Relaxed structures from a DFT study of these cases:
- an O vacancy with added NH near the interface of amorphous Al2O3 on amorphous InGaZnO4
- an O vacancy near the interface of amorphous Al2O3 on amorphous InGaZnO4

They can include metastable forms and reference structures, such as a clean host or a free molecule. Learned potentials proposed many of the starting structures, and made any amorphous part.

A periodic cell (Al52Ga20HIn20NO157Zn20, charge +1, net moment 1 μB), relaxed in r2SCAN:
271
Lattice="11 0 0 0 11 0 0 0 25.6374" pbc="T T T"
Ga 8.259 3.744 0.164
O 7.551 9.483 0.181
O 0.273 9.851 0.196
In 2.628 3.947 0.513
Zn 6.826 0.158 0.688
Zn 3.522 0.532 0.682
O 5.752 7.202 0.658
In 9.379 8.994 1.028
Ga 5.71 5.32 1.093
In 3.63 7.55 1.052
O 5.825 3.216 1.154
O 9.09 5.191 1.189
O 1.454 7.717 1.152
O 3.859 5.411 1.311
In 0.173 6.11 1.464
Zn 0.121 2.811 1.623
O 9.169 2.987 1.635
O 3.354 9.794 1.577
O 0.296 0.895 1.695
O 3.03 2.182 1.664
Zn 1.464 9.637 1.802
O 5.766 0.269 2.343
O 1.029 4.351 2.281
O 8.806 10.492 2.468
Ga 5.864 2.103 2.567
O 9.663 7.45 2.594
O 6.429 5.537 2.872
Ga 10.367 0.2 3.117
Zn 8.454 5.821 3.08
O 4.334 7.68 3.085
Ga 2.899 2.006 3.479
O 0.438 9.669 3.5
In 4.289 9.854 3.478
Zn 8.948 2.855 3.609
O 7.304 1.977 3.686
O 1.05 6.64 3.65
O 4.663 2.647 3.898
Zn 5.043 4.671 4.019
Ga 10.753 7.946 4.014
O 2.92 0.319 4.135
Ga 1.4 4.807 4.063
In 7.407 10.874 4.14
Zn 2.895 7.087 4.237
O 9.403 4.545 4.307
In 6.045 7.31 4.338
O 10.163 1.425 4.474
O 1.718 2.955 4.483
O 6.038 9.371 4.471
O 3.249 5.171 4.594
O 7.94 6.852 5.038
Zn 1.633 10.166 5.05
O 2.962 8.782 5.122
O 6.234 4.158 5.529
O 8.805 10.04 5.497
Ga 5.669 2.393 5.579
Zn 0.161 2.918 5.733
O 10.682 8.082 5.8
O 6.599 0.885 5.917
O 0.881 4.904 5.939
In 8.317 4.939 6.027
O 5.067 6.794 6.151
In 2.803 4.038 6.448
In 9.774 0.538 6.524
O 4.108 2.301 6.617
In 8.696 8.219 6.644
O 0.845 10.739 6.729
Zn 0.303 6.513 6.814
In 3.876 8.273 6.949
O 9.667 2.64 6.984
Zn 2.702 0.91 7.155
O 1.478 2.53 7.253
O 4.138 10.381 7.312
Zn 5.669 5.409 7.431
O 9.421 6.269 7.426
O 1.756 7.67 7.626
In 6.353 10.808 7.662
O 7.413 4.435 7.841
O 7.03 8.792 7.79
Ga 0.815 9.283 7.906
O 4.028 4.493 8.057
O 8.43 0.404 8.167
In 8.076 2.547 8.533
O 6.066 1.865 8.633
Ga 4.405 2.7 8.602
O 10.108 9.015 8.593
In 0.249 3.054 8.878
O 3.329 1.15 9.137
Zn 8.526 5.513 9.078
O 4.196 8.312 9.056
Ga 3.877 10.202 9.231
O 5.935 6.113 9.309
O 1.949 9.754 9.35
O 10.949 1.08 9.49
Zn 2.257 7.594 9.598
O 9.434 3.8 9.657
In 6.311 8.154 9.675
O 5.707 10.38 9.797
O 1.718 3.912 10.03
In 9.344 10.955 10.048
Zn 1.64 0.5 10.13
Ga 9.991 7.904 10.136
O 8.318 7.082 10.239
O 4.546 3.413 10.412
Ga 4.703 5.282 10.378
O 0.487 6.916 10.369
Zn 6.1 1.245 10.557
O 8.043 1.532 10.589
O 3.206 6.403 10.778
Ga 2.887 3.009 11.227
O 9.764 9.37 11.299
In 1.21 5.337 11.617
O 2.163 1.404 11.697
In 9.163 2.86 11.759
O 3.388 9.373 11.804
O 5.436 5.936 12.045
Zn 7.526 6.305 11.99
Ga 4.228 7.516 11.978
O 5.9 8.491 11.96
O 5.203 1.222 12.231
O 10.947 3.686 12.256
O 8.102 4.554 12.393
Zn 4.991 10.33 12.411
O 2.835 4.238 12.562
O 10.098 1.05 12.719
Ga 0.915 1.272 13.027
Ga 9.799 8.958 13.111
O 8.307 7.767 13.221
Ga 2.286 9.132 13.302
O 0.545 8.29 13.402
Zn 4.349 4.903 13.451
O 3.248 7.377 13.5
O 0.583 5.63 13.642
Ga 5.927 2.04 13.674
O 7.786 2.193 13.736
Ga 6.695 8.452 13.773
O 1.524 10.761 13.886
O 5.868 3.84 14.019
Al 0.053 4.011 14.052
Al 7.735 4.079 14.054
O 6.25 10.207 14.058
O 0.959 2.513 14.33
Al 0.648 7.007 14.644
O 9.487 9.951 14.606
In 9.307 1.078 14.774
O 9.424 3.824 14.831
O 7.456 5.603 15.03
O 3.128 9.266 15.088
O 5.732 7.63 15.218
O 4.122 5.723 15.337
Al 3.644 7.537 15.316
O 5.311 1.465 15.363
O 10.211 7.263 15.612
Al 1.949 10.465 15.623
O 1.975 6.806 15.743
Al 6.179 10.948 15.662
O 3.064 3.425 15.812
Al 5.82 5.719 15.826
Al 8.648 6.511 16.028
Al 1.401 2.542 16.07
O 0.66 4.287 16.07
Al 2.446 5.074 16.072
Al 9.831 8.998 16.087
O 7.819 0.333 16.21
O 2.244 1.021 16.296
Al 4.591 2.785 16.391
O 8.18 8.259 16.351
O 0.482 9.687 16.354
O 10.523 1.892 16.465
Al 9.811 3.596 16.652
O 5.735 4.125 16.767
O 5.531 9.773 16.791
Al 6.509 8.238 16.926
O 8.064 2.836 17.224
O 8.919 5.171 17.187
O 3.955 7.689 17.284
O 6.632 6.411 17.37
Al 7.27 4.349 17.612
O 2.729 10.194 17.698
Al 7.888 1.181 17.758
O 2.516 5.231 17.847
Al 4.184 9.335 17.832
O 4.284 1.964 17.912
Al 2.63 1.081 18.128
O 1.533 2.603 18.052
Al 0.99 9.611 18.063
Al 2.723 6.899 18.317
O 10.311 3.536 18.482
O 10.165 9.113 18.505
O 6.469 0.568 18.631
Al 10.875 1.814 18.623
Al 1.145 4.329 18.624
O 1.367 7.978 18.561
O 9.311 0.842 18.74
O 6.74 8.525 18.709
O 0.857 0.23 18.819
O 0.11 5.773 18.87
Al 7.199 6.811 19.14
Al 9.453 5.065 19.197
O 7.455 4.764 19.326
O 8.935 6.853 19.339
Al 10.685 7.461 19.253
Al 5.101 1.546 19.451
O 4.547 9.38 19.62
Al 9.472 10.323 19.62
Al 6.372 10.008 19.758
O 3.332 0.92 19.879
O 3.455 6.763 19.93
O 1.854 4.276 20.344
O 0.438 1.943 20.445
O 5.962 2.838 20.437
O 5.949 6.425 20.356
O 7.981 10.217 20.478
Al 0.966 0.228 20.7
Al 4.835 7.799 20.718
Al 6.142 4.654 20.764
O 2.06 9.785 20.843
O 5.569 0.389 20.878
O 9.787 4.687 20.921
Al 3.745 10.501 20.929
Al 2.941 5.502 21.045
O 0.096 7.493 20.985
O 10.444 10.38 21.047
Al 1.28 3.031 21.478
O 6.178 8.826 21.459
O 4.366 4.597 21.63
Al 6.574 1.707 21.782
Al 0.054 5.791 21.788
Al 1.651 8.19 21.752
O 3.604 8.255 21.99
Al 7.572 9.668 22.096
O 8.244 2.351 22.225
O 1.817 6.304 22.15
O 7.17 4.851 22.287
Al 8.867 4.207 22.367
O 0.983 0.479 22.529
O 2.679 2.472 22.499
O 0.453 4.014 22.669
O 3.857 10.955 22.742
Al 10.605 10.242 22.832
Al 4.131 3.387 22.902
O 9.042 9.129 22.915
O 7.011 0.147 23.031
O 9.736 5.963 23.021
O 5.603 2.412 23.127
Al 2.454 0.865 23.3
O 0.741 8.848 23.259
O 4.991 6.427 23.634
Al 9.234 7.52 23.619
Al 4.117 7.901 23.612
Al 6.557 5.776 23.672
Al 5.337 10.831 23.711
Al 8.621 1.625 23.812
O 7.542 7.203 24.09
O 9.96 0.496 24.156
O 9.303 3.562 24.174
O 5.323 9.13 24.234
Al 0.099 3.915 24.36
O 4.06 3.473 24.68
O 2.808 8.013 24.748
O 2.138 0.524 24.961
Al 5.676 2.606 25.02
Al 1.02 8.317 24.994
O 6.727 4.684 25.115
Al 6.545 8.228 25.148
O 5.183 0.798 25.217
O 7.511 1.975 25.196
N 10.17 7.564 25.24
O 0.535 2.514 25.322
O 0.966 5.096 25.34
H 9.848 6.603 25.382
Al 0.403 0.679 25.451

A periodic cell (Al52Ga20HIn20NO157Zn20, charge +1, net moment 1 μB), relaxed in r2SCAN:
271
Lattice="11 0 0 0 11 0 0 0 25.6374" pbc="T T T"
O 7.531 9.515 0.213
O 0.29 9.892 0.215
Ga 8.341 3.795 0.322
In 2.618 3.939 0.525
O 5.728 7.199 0.647
Zn 6.952 0.278 0.671
Zn 3.557 0.543 0.685
In 9.375 9.042 1.037
Ga 5.711 5.316 1.079
O 9.105 5.336 1.117
In 3.611 7.537 1.06
O 5.847 3.238 1.166
O 1.441 7.735 1.179
O 3.86 5.4 1.347
In 0.132 6.121 1.44
O 9.088 2.671 1.61
Zn 10.998 2.856 1.633
O 3.358 9.815 1.591
O 0.421 0.931 1.739
O 3.095 2.192 1.667
Zn 1.466 9.672 1.819
O 1.01 4.359 2.276
O 5.84 0.299 2.358
O 8.802 10.575 2.451
Ga 5.824 2.134 2.572
O 9.633 7.536 2.619
O 6.425 5.564 2.867
Zn 8.473 5.828 2.956
Ga 10.368 0.276 3.082
O 4.318 7.697 3.087
Ga 2.872 2.024 3.464
Zn 8.88 2.886 3.514
O 0.419 9.722 3.511
In 4.291 9.876 3.477
O 1.004 6.664 3.674
O 7.184 2.099 3.824
O 4.619 2.701 3.893
Zn 4.993 4.712 3.966
Ga 10.729 8.002 4.021
Ga 1.367 4.828 4.052
In 7.379 10.917 4.105
O 2.951 0.359 4.177
Zn 2.851 7.119 4.206
O 9.374 4.56 4.268
In 6.047 7.327 4.299
O 10.134 1.47 4.473
O 1.713 2.976 4.491
O 6.027 9.392 4.483
O 3.215 5.209 4.597
O 7.929 6.898 5.041
Zn 1.625 10.21 5.026
O 2.933 8.807 5.109
O 8.779 10.044 5.445
Ga 5.725 2.434 5.499
O 6.171 4.245 5.534
Zn 0.155 2.937 5.718
O 10.682 8.132 5.824
O 6.601 0.904 5.933
O 0.862 4.906 5.943
In 8.287 4.989 5.965
O 5.074 6.827 6.131
In 9.762 0.545 6.441
In 2.815 4.055 6.422
O 4.155 2.342 6.608
In 8.667 8.237 6.598
O 0.834 10.772 6.717
Zn 0.279 6.52 6.782
In 3.864 8.28 6.908
O 9.736 2.624 7.043
Zn 2.73 0.943 7.098
O 1.514 2.558 7.268
Zn 5.658 5.384 7.348
O 4.132 10.39 7.282
O 9.399 6.293 7.418
O 1.746 7.674 7.605
In 6.335 10.81 7.635
O 7.427 4.407 7.787
O 7.048 8.818 7.798
Ga 0.806 9.287 7.844
O 8.428 0.408 8.094
O 4.014 4.518 8.089
In 8.069 2.529 8.485
Ga 4.407 2.696 8.572
O 10.116 9.048 8.607
O 6.065 1.862 8.659
In 0.212 3.047 8.845
Zn 8.486 5.51 9.035
O 4.188 8.312 9.027
O 3.325 1.154 9.118
O 5.964 6.109 9.247
Ga 3.863 10.211 9.185
O 1.942 9.764 9.315
O 10.94 1.119 9.583
Zn 2.262 7.646 9.562
In 6.301 8.152 9.64
O 9.383 3.783 9.684
O 5.681 10.363 9.783
In 9.359 10.879 9.908
Zn 1.647 0.512 10.11
O 1.61 3.903 10.128
Ga 9.993 7.893 10.117
O 8.324 7.072 10.227
Ga 4.695 5.274 10.266
O 4.509 3.414 10.401
O 0.508 6.939 10.36
Zn 6.09 1.198 10.545
O 8.04 1.414 10.562
O 3.208 6.404 10.728
Ga 2.877 3.004 11.234
O 9.777 9.373 11.278
In 1.351 5.441 11.596
O 2.221 1.371 11.706
In 9.025 2.821 11.695
O 3.373 9.334 11.818
Ga 4.245 7.5 11.947
O 5.898 8.481 11.95
O 5.437 5.911 11.97
Zn 7.513 6.292 11.954
O 5.196 1.203 12.224
O 10.87 3.426 12.369
O 8.149 4.567 12.408
Zn 4.975 10.312 12.397
O 2.823 4.235 12.585
O 10.191 1.167 12.765
Ga 1.034 1.218 13.076
Ga 9.792 8.904 13.06
O 8.293 7.749 13.196
Ga 2.279 9.066 13.311
Zn 4.387 4.903 13.413
O 0.539 8.21 13.355
O 0.416 5.531 13.495
O 3.255 7.296 13.46
Ga 5.923 2.015 13.665
O 7.788 2.158 13.669
Ga 6.689 8.439 13.761
O 1.517 10.683 13.926
O 5.887 3.82 13.993
Al 7.746 4.057 14.051
O 6.241 10.192 14.057
Al 0.06 3.927 14.153
O 1.054 2.475 14.351
O 9.514 9.961 14.522
Al 0.597 6.891 14.559
In 9.305 1.098 14.798
O 9.404 3.718 14.863
O 7.474 5.575 15.022
O 3.116 9.188 15.077
O 5.746 7.601 15.207
O 4.145 5.681 15.334
Al 3.635 7.472 15.296
O 5.334 1.454 15.367
O 10.186 7.213 15.543
O 1.95 6.709 15.621
Al 1.969 10.395 15.683
Al 6.182 10.925 15.666
O 3.088 3.391 15.844
Al 5.843 5.698 15.826
O 0.665 4.266 15.99
Al 9.842 8.97 15.976
Al 1.433 2.505 16.1
Al 2.467 5.032 16.068
Al 8.629 6.489 16.058
O 7.833 0.307 16.203
O 2.261 0.978 16.306
O 8.205 8.268 16.33
Al 4.613 2.756 16.419
O 0.451 9.65 16.373
O 10.546 1.868 16.47
Al 9.789 3.545 16.69
O 5.758 4.106 16.772
O 5.519 9.739 16.779
Al 6.535 8.234 16.919
O 8.072 2.79 17.243
O 8.928 5.131 17.184
O 6.683 6.406 17.345
O 3.927 7.636 17.264
Al 7.285 4.308 17.633
O 2.712 10.13 17.66
Al 7.899 1.131 17.776
O 2.489 5.213 17.835
Al 4.177 9.281 17.829
O 4.296 1.93 17.928
O 1.542 2.593 18.047
Al 2.632 1.043 18.146
Al 0.959 9.576 18.096
Al 2.724 6.865 18.347
O 10.321 3.511 18.492
O 6.474 0.527 18.622
O 1.365 7.935 18.551
O 10.198 9.099 18.612
O 9.33 0.813 18.75
Al 10.892 1.79 18.652
Al 1.155 4.306 18.674
O 6.753 8.506 18.696
O 0.888 0.22 18.82
O 0.113 5.744 18.901
Al 7.206 6.794 19.146
Al 9.457 5.042 19.231
O 7.472 4.738 19.333
O 8.941 6.828 19.335
Al 10.691 7.439 19.289
Al 5.115 1.511 19.473
O 4.538 9.334 19.609
Al 9.474 10.313 19.674
Al 6.368 9.97 19.773
O 3.324 0.88 19.881
O 3.456 6.731 19.946
O 5.944 6.389 20.332
O 0.461 1.94 20.446
O 1.872 4.255 20.366
O 5.99 2.799 20.453
O 7.973 10.209 20.498
Al 0.987 0.22 20.719
Al 4.837 7.764 20.733
Al 6.146 4.623 20.789
O 2.056 9.76 20.846
O 5.554 0.348 20.862
O 9.792 4.676 20.948
Al 3.753 10.466 20.946
O 0.099 7.477 21.015
Al 2.948 5.485 21.079
O 10.447 10.415 21.087
O 6.193 8.782 21.43
Al 1.289 3.015 21.511
O 4.379 4.577 21.63
Al 6.594 1.661 21.833
Al 0.058 5.783 21.826
Al 1.647 8.188 21.787
O 3.611 8.251 21.999
Al 7.556 9.652 22.117
O 1.826 6.298 22.173
O 8.264 2.354 22.272
O 7.174 4.862 22.302
Al 8.865 4.222 22.402
O 1.01 0.498 22.534
O 2.698 2.48 22.517
O 0.464 4.018 22.686
O 3.86 10.944 22.75
Al 4.149 3.394 22.93
O 9.043 9.146 22.934
Al 10.609 10.274 22.872
O 6.94 0.107 23
O 9.731 5.966 23.044
O 5.615 2.423 23.132
Al 2.478 0.874 23.313
O 0.743 8.867 23.279
O 4.987 6.404 23.612
Al 9.231 7.532 23.644
Al 4.115 7.882 23.63
Al 6.566 5.776 23.705
Al 5.322 10.82 23.752
Al 8.732 1.761 23.891
O 7.53 7.227 24.1
O 10.007 0.548 24.191
O 9.334 3.571 24.221
O 5.31 9.115 24.247
Al 0.126 3.956 24.387
O 4.083 3.497 24.7
O 2.796 8.003 24.757
O 2.165 0.549 24.972
Al 5.723 2.634 25.023
Al 1.007 8.335 25.022
O 6.756 4.67 25.13
O 5.194 0.818 25.23
O 7.51 1.971 25.182
Al 6.546 8.252 25.179
O 1.005 5.145 25.33
N 10.153 7.612 25.256
O 0.589 2.564 25.358
Al 0.452 0.722 25.497
H 9.734 6.704 25.498

A periodic cell (Al52Ga20HIn20NO157Zn20, charge +2), relaxed in r2SCAN:
271
Lattice="11 0 0 0 11 0 0 0 25.6374" pbc="T T T"
O 7.544 9.506 0.213
O 0.293 9.876 0.21
Ga 8.336 3.78 0.3
In 2.628 3.931 0.533
Zn 6.943 0.26 0.678
Zn 3.561 0.531 0.682
O 5.738 7.19 0.659
In 9.383 9.03 1.042
Ga 5.716 5.306 1.091
O 9.111 5.311 1.121
In 3.617 7.53 1.069
O 5.855 3.231 1.172
O 1.445 7.726 1.178
O 3.865 5.393 1.355
In 0.147 6.109 1.446
O 9.106 2.704 1.624
Zn 0.026 2.835 1.635
O 3.368 9.804 1.596
O 0.415 0.911 1.736
O 3.101 2.177 1.672
Zn 1.473 9.662 1.819
O 1.02 4.347 2.277
O 5.853 0.297 2.369
O 8.811 10.564 2.46
Ga 5.836 2.131 2.582
O 9.642 7.515 2.615
O 6.428 5.546 2.885
Zn 8.475 5.816 2.962
Ga 10.382 0.252 3.097
O 4.324 7.681 3.1
Ga 2.885 2.006 3.471
Zn 8.897 2.86 3.534
O 0.432 9.7 3.517
In 4.298 9.86 3.486
O 1.015 6.647 3.676
O 7.19 2.101 3.845
O 4.63 2.696 3.907
Zn 4.996 4.702 3.985
Ga 10.737 7.981 4.024
Ga 1.377 4.812 4.06
In 7.39 10.905 4.12
O 2.959 0.341 4.186
Zn 2.858 7.107 4.224
O 9.38 4.549 4.258
In 6.055 7.315 4.322
O 10.139 1.451 4.481
O 1.718 2.962 4.483
O 6.041 9.376 4.479
O 3.223 5.196 4.617
Zn 1.635 10.187 5.041
O 7.938 6.881 5.061
O 2.949 8.79 5.13
Ga 5.729 2.409 5.515
O 8.79 10.036 5.463
O 6.176 4.232 5.574
Zn 0.17 2.896 5.713
O 10.684 8.104 5.825
O 6.596 0.874 5.94
O 0.866 4.885 5.952
In 8.334 4.976 5.977
O 5.08 6.808 6.157
In 2.817 4.038 6.439
In 9.766 0.53 6.475
O 4.161 2.328 6.623
In 8.678 8.231 6.62
O 0.835 10.748 6.727
Zn 0.301 6.508 6.791
In 3.865 8.262 6.941
O 9.725 2.622 7.029
Zn 2.743 0.911 7.115
O 1.519 2.519 7.247
Zn 5.688 5.362 7.349
O 4.136 10.366 7.321
O 9.42 6.274 7.426
O 1.751 7.662 7.624
In 6.342 10.797 7.659
O 7.445 4.415 7.8
O 7.041 8.797 7.805
Ga 0.803 9.274 7.868
O 8.432 0.395 8.13
O 4.035 4.508 8.098
In 8.088 2.521 8.52
Ga 4.416 2.671 8.583
O 10.104 9.03 8.604
O 6.082 1.853 8.656
In 0.233 3.037 8.829
Zn 8.533 5.494 9.048
O 3.329 1.134 9.133
O 4.184 8.292 9.069
O 5.936 6.094 9.236
Ga 3.864 10.192 9.233
O 1.934 9.742 9.338
O 10.936 1.109 9.564
Zn 2.234 7.616 9.59
O 9.418 3.789 9.664
In 6.31 8.14 9.657
O 5.694 10.357 9.806
O 1.674 3.89 10.048
In 9.352 10.897 9.972
Zn 1.637 0.496 10.112
Ga 9.975 7.891 10.121
Ga 4.633 5.255 10.224
O 8.306 7.053 10.225
O 4.525 3.391 10.399
O 0.475 6.912 10.354
Zn 6.114 1.217 10.554
O 8.06 1.472 10.582
O 3.174 6.38 10.744
Ga 2.879 2.987 11.204
O 9.749 9.351 11.29
In 1.197 5.345 11.593
O 2.17 1.388 11.696
In 9.164 2.8 11.741
O 3.399 9.351 11.79
O 5.422 5.88 11.944
Ga 4.227 7.493 11.934
Zn 7.517 6.285 11.962
O 5.91 8.438 11.95
O 5.214 1.2 12.225
O 10.895 3.727 12.274
O 8.133 4.546 12.383
Zn 5.011 10.302 12.391
O 2.841 4.235 12.549
O 10.131 1.07 12.758
Ga 0.951 1.235 13.047
Ga 9.805 8.926 13.09
O 8.312 7.733 13.209
Ga 2.307 9.119 13.297
Zn 4.38 4.911 13.394
O 0.564 8.283 13.385
O 3.283 7.346 13.477
O 0.61 5.63 13.62
Ga 5.942 2.027 13.654
O 7.801 2.192 13.725
Ga 6.71 8.434 13.769
O 1.55 10.74 13.907
O 5.889 3.843 13.959
O 6.263 10.19 14.046
Al 0.07 4.028 14.085
Al 7.763 4.072 14.052
O 1.031 2.544 14.287
Al 0.67 7.005 14.629
O 9.49 9.927 14.577
In 9.305 1.051 14.769
O 9.434 3.84 14.829
O 7.465 5.591 15.022
O 3.148 9.239 15.071
O 5.747 7.616 15.215
O 5.335 1.465 15.348
O 4.145 5.7 15.309
Al 3.673 7.518 15.301
O 10.227 7.246 15.59
O 2 6.794 15.721
Al 1.981 10.437 15.651
Al 6.191 10.937 15.652
O 3.085 3.416 15.816
Al 5.835 5.714 15.828
O 0.678 4.285 16.031
Al 8.665 6.495 16.016
Al 1.423 2.537 16.056
Al 2.468 5.065 16.061
Al 9.844 8.982 16.054
O 7.833 0.321 16.203
O 2.258 1.015 16.288
O 8.2 8.243 16.343
O 10.543 1.897 16.394
Al 4.607 2.768 16.394
O 0.482 9.675 16.355
Al 9.813 3.583 16.648
O 5.76 4.108 16.744
O 5.543 9.76 16.782
Al 6.529 8.23 16.927
O 8.087 2.826 17.216
O 8.939 5.166 17.185
O 3.971 7.673 17.273
O 6.647 6.397 17.369
Al 7.287 4.341 17.61
O 2.733 10.172 17.662
Al 7.907 1.17 17.756
O 2.515 5.227 17.837
Al 4.197 9.321 17.828
O 4.301 1.95 17.911
O 1.539 2.598 18.043
Al 2.642 1.073 18.128
Al 0.989 9.602 18.069
Al 2.74 6.893 18.313
O 10.327 3.526 18.475
O 1.373 7.961 18.547
O 10.185 9.111 18.538
O 6.49 0.561 18.621
Al 1.171 4.314 18.64
O 9.343 0.837 18.728
Al 10.904 1.812 18.67
O 6.762 8.516 18.703
O 0.887 0.227 18.822
O 0.123 5.755 18.905
Al 7.206 6.801 19.144
Al 9.452 5.047 19.211
Al 10.696 7.458 19.248
O 7.48 4.753 19.324
O 8.953 6.843 19.345
Al 5.126 1.542 19.456
O 4.553 9.366 19.61
Al 9.485 10.326 19.64
Al 6.384 9.995 19.761
O 3.33 0.918 19.874
O 3.465 6.754 19.924
O 1.872 4.263 20.349
O 5.954 6.405 20.346
O 0.459 1.943 20.456
O 5.992 2.823 20.45
O 7.991 10.226 20.485
Al 1.001 0.22 20.71
Al 4.845 7.787 20.724
Al 6.152 4.639 20.786
O 2.092 9.775 20.847
O 5.565 0.376 20.855
O 9.787 4.683 20.938
Al 3.778 10.514 20.93
Al 2.961 5.493 21.04
O 0.122 7.48 20.985
O 10.471 10.379 21.056
O 6.196 8.809 21.431
Al 1.304 3.024 21.502
O 4.376 4.591 21.631
Al 6.592 1.678 21.825
Al 0.056 5.77 21.817
Al 1.684 8.211 21.782
O 3.618 8.221 22.008
O 1.816 6.308 22.128
Al 7.568 9.668 22.104
O 8.268 2.355 22.262
O 7.178 4.862 22.302
Al 8.86 4.206 22.395
O 1.013 0.488 22.527
O 2.7 2.482 22.518
O 0.47 4.029 22.676
O 3.874 10.95 22.744
Al 4.151 3.401 22.931
O 9.051 9.145 22.919
Al 10.617 10.265 22.855
O 6.956 0.12 23
O 9.731 5.98 23.02
O 5.621 2.434 23.133
Al 2.482 0.869 23.309
O 0.752 8.857 23.267
O 4.99 6.391 23.643
Al 9.225 7.537 23.64
Al 4.127 7.874 23.639
Al 6.573 5.769 23.711
Al 5.335 10.816 23.748
Al 8.726 1.74 23.878
O 7.533 7.221 24.105
O 10.008 0.534 24.176
O 9.34 3.569 24.208
O 5.318 9.112 24.252
Al 0.134 3.938 24.381
O 4.085 3.49 24.704
O 2.801 7.991 24.758
O 2.169 0.534 24.967
Al 5.724 2.63 25.026
Al 1.016 8.325 25.017
O 6.76 4.663 25.134
O 5.205 0.812 25.23
O 7.524 1.973 25.189
N 10.162 7.598 25.246
Al 6.552 8.244 25.185
O 1.008 5.128 25.329
O 0.584 2.544 25.352
Al 0.452 0.704 25.489
H 9.762 6.679 25.474
